Relaxed point defects in Fe3AlSi2 (P4/mmm)

Each is one defect in a periodic cell, named by the atoms that it adds and removes. Nearby atoms may have rearranged, and its site needn't be the most stable one. Unless it was free, the lattice is the bulk crystal's, which may come from another functional.

One interstitial Be atom (Al12BeFe36Si24, net moment 3.3 μB), relaxed in r2SCAN with the lattice free:
73
Lattice="-5.5493 -8.3145 0 -5.5493 8.3145 0 5.5493 0 -8.398" pbc="T T T"
Fe 0.006 -5.571 -8.384
Fe -2.738 -2.795 -8.395
Fe 0.006 -2.783 -8.375
Fe 2.75 -2.795 -8.395
Fe -2.775 0.003 -8.387
Fe 2.787 0.003 -8.387
Fe -2.738 2.8 -8.395
Fe 0.006 2.789 -8.375
Fe 2.75 2.8 -8.395
Fe 0.006 5.577 -8.384
Fe 0.006 0.003 -8.335
Si -1.536 -6.786 -7.024
Si -1.364 -4.164 -6.968
Si 1.376 -4.164 -6.968
Si -4.001 -1.523 -7.024
Si -1.37 -1.382 -6.963
Si 1.382 -1.382 -6.963
Si -1.37 1.388 -6.963
Si 1.382 1.388 -6.963
Si -4.001 1.528 -7.024
Si -1.364 4.169 -6.968
Si 1.376 4.169 -6.968
Si -1.536 6.792 -7.024
Fe -5.543 0.003 -6.484
Fe 0.006 -5.62 -5.699
Fe -2.796 -5.514 -5.686
Fe -2.741 -2.795 -5.686
Fe 0.006 -2.781 -5.693
Fe -2.826 0.003 -5.697
Fe 0.006 0.003 -5.676
Fe 2.837 0.003 -5.697
Fe -2.741 2.801 -5.686
Fe 0.006 2.787 -5.693
Fe -2.796 5.519 -5.686
Fe 0.006 5.625 -5.699
Be -5.543 0.003 -4.606
Al -4.173 -4.156 -4.186
Al -1.365 -4.153 -4.186
Al -1.381 -1.39 -4.193
Al 1.393 -1.39 -4.193
Al -1.381 1.395 -4.193
Al 1.393 1.395 -4.193
Al -4.173 4.162 -4.186
Al -1.365 4.159 -4.186
Al -7.03 -1.482 -4.121
Al -4.056 -1.482 -4.121
Al -7.03 1.488 -4.121
Al -4.056 1.488 -4.121
Fe -5.543 -5.544 -2.676
Fe -2.768 -5.507 -2.666
Fe -5.543 -2.769 -2.664
Fe -2.769 -2.802 -2.666
Fe -8.319 0.003 -2.672
Fe -2.768 0.003 -2.672
Fe 0.006 0.003 -2.659
Fe -5.543 2.775 -2.664
Fe -2.769 2.808 -2.666
Fe -5.543 5.549 -2.676
Fe -2.768 5.512 -2.666
Fe -5.543 0.003 -2.585
Si -4.076 -6.85 -1.433
Si -6.906 -4.156 -1.392
Si -4.18 -4.156 -1.392
Si -1.462 -1.459 -1.433
Si -6.926 -1.391 -1.369
Si -4.161 -1.391 -1.369
Si -6.926 1.397 -1.369
Si -4.161 1.397 -1.369
Si -1.462 1.465 -1.433
Si -6.906 4.161 -1.392
Si -4.18 4.161 -1.392
Si -4.076 6.855 -1.433
Fe 0.006 0.003 -0.331
